Relaxed structures: FrBrCl

In FrBrCl, a fraction x of the Fr atoms was replaced by Cs. Every composition used one cell of 12 atoms with 4 of these sites, and the atoms and the lattice relaxed.

FrBrCl (C2/m), relaxed in PBEsol:
{"group": "C2/m", "cell": {"a": 21.916, "b": 4.841, "c": 4.841, "beta": 102.58}, "sites": [["Br", "4i", 0.0573, 0.5, 0.558], ["Cl", "4i", 0.1869, 0.5, 0.6885], ["Fr", "4i", 0.1515, 0, 0.1535]]}

FrBrCl (started in C2/m), relaxed in HSE06:
{"group": "P-1", "cell": {"a": 4.989, "b": 4.989, "c": 11.675, "alpha": 102.34, "beta": 102.24, "gamma": 90.0}, "sites": [["Br", "2i", 0.4461, 0.4465, 0.8931], ["Cl", "2i", 0.3166, 0.3171, 0.6342], ["Fr", "2i", 0.1587, 0.158, 0.3161]]}

Fr3CsBr4Cl4 (Amm2), relaxed in r2SCAN:
{"group": "Amm2", "cell": {"a": 6.923, "b": 6.922, "c": 21.809}, "sites": [["Br", "2a", 0, 0, 0.4437], ["Br", "2a", 0, 0, 0.5558], ["Br", "2b", 0.5, 0, 0.0565], ["Br", "2b", 0.5, 0, 0.9444], ["Cl", "2a", 0, 0, 0.3126], ["Cl", "2a", 0, 0, 0.6858], ["Cl", "2b", 0.5, 0, 0.1859], ["Cl", "2b", 0.5, 0, 0.8127], ["Cs", "2b", 0.5, 0, 0.6556], ["Fr", "2a", 0, 0, 0.1512], ["Fr", "2a", 0, 0, 0.8477], ["Fr", "2b", 0.5, 0, 0.348]]}

FrCsBr2Cl2 (P-1), relaxed in r2SCAN:
{"group": "P-1", "cell": {"a": 6.885, "b": 6.885, "c": 11.425, "alpha": 72.47, "beta": 89.99, "gamma": 90.0}, "sites": [["Br", "2i", 0, 0.4439, 0.1121], ["Br", "2i", 0.5, 0.0561, 0.8878], ["Cl", "2i", 0.0001, 0.3132, 0.3735], ["Cl", "2i", 0.4999, 0.1868, 0.6265], ["Cs", "2i", 0.0001, 0.8446, 0.3106], ["Fr", "2i", 0.4999, 0.6512, 0.6978]]}

FrCsBr2Cl2 (P-1), relaxed in HSE06:
{"group": "P-1", "cell": {"a": 6.984, "b": 6.984, "c": 11.65, "alpha": 72.7, "beta": 89.86, "gamma": 90.0}, "sites": [["Br", "2i", 0.0003, 0.4463, 0.1069], ["Br", "2i", 0.4997, 0.0538, 0.893], ["Cl", "2i", 0.0005, 0.3163, 0.3662], ["Cl", "2i", 0.4994, 0.1837, 0.6338], ["Cs", "2i", 0.0008, 0.8378, 0.3228], ["Fr", "2i", 0.4993, 0.6573, 0.6869]]}

FrCs3Br4Cl4 (Amm2), relaxed in r2SCAN:
{"group": "Amm2", "cell": {"a": 6.845, "b": 6.845, "c": 21.767}, "sites": [["Br", "2a", 0, 0, 0.4441], ["Br", "2a", 0, 0, 0.5563], ["Br", "2b", 0.5, 0, 0.0555], ["Br", "2b", 0.5, 0, 0.9432], ["Cl", "2a", 0, 0, 0.314], ["Cl", "2a", 0, 0, 0.6877], ["Cl", "2b", 0.5, 0, 0.1876], ["Cl", "2b", 0.5, 0, 0.8138], ["Cs", "2a", 0, 0, 0.1552], ["Cs", "2a", 0, 0, 0.8461], ["Cs", "2b", 0.5, 0, 0.3457], ["Fr", "2b", 0.5, 0, 0.6507]]}

FrCs3Br4Cl4 (Amm2), relaxed in HSE06:
{"group": "Amm2", "cell": {"a": 6.952, "b": 6.952, "c": 22.235}, "sites": [["Br", "2a", 0, 0, 0.4478], ["Br", "2a", 0, 0, 0.5547], ["Br", "2b", 0.5, 0, 0.0521], ["Br", "2b", 0.5, 0, 0.945], ["Cl", "2a", 0, 0, 0.3181], ["Cl", "2a", 0, 0, 0.6847], ["Cl", "2b", 0.5, 0, 0.1834], ["Cl", "2b", 0.5, 0, 0.8167], ["Cs", "2a", 0, 0, 0.1622], ["Cs", "2a", 0, 0, 0.8406], ["Cs", "2b", 0.5, 0, 0.339], ["Fr", "2b", 0.5, 0, 0.6556]]}

CsBrCl (C2/m), relaxed in PBEsol:
{"group": "C2/m", "cell": {"a": 21.849, "b": 4.741, "c": 4.741, "beta": 102.41}, "sites": [["Br", "4i", 0.0574, 0.5, 0.5578], ["Cl", "4i", 0.1873, 0.5, 0.6883], ["Cs", "4i", 0.153, 0, 0.1542]]}

CsBrCl (C2/m), relaxed in r2SCAN:
{"group": "C2/m", "cell": {"a": 22.251, "b": 4.81, "c": 4.81, "beta": 102.4}, "sites": [["Br", "4i", 0.0562, 0.5, 0.5565], ["Cl", "4i", 0.1871, 0.5, 0.6878], ["Cs", "4i", 0.1539, 0, 0.1548]]}

CsBrCl (started in C2/m), relaxed in HSE06:
{"group": "P-1", "cell": {"a": 4.887, "b": 4.887, "c": 11.608, "alpha": 102.15, "beta": 101.62, "gamma": 90.0}, "sites": [["Br", "2i", 0.445, 0.4464, 0.8929], ["Cl", "2i", 0.312, 0.3166, 0.6333], ["Cs", "2i", 0.1655, 0.16, 0.3198]]}
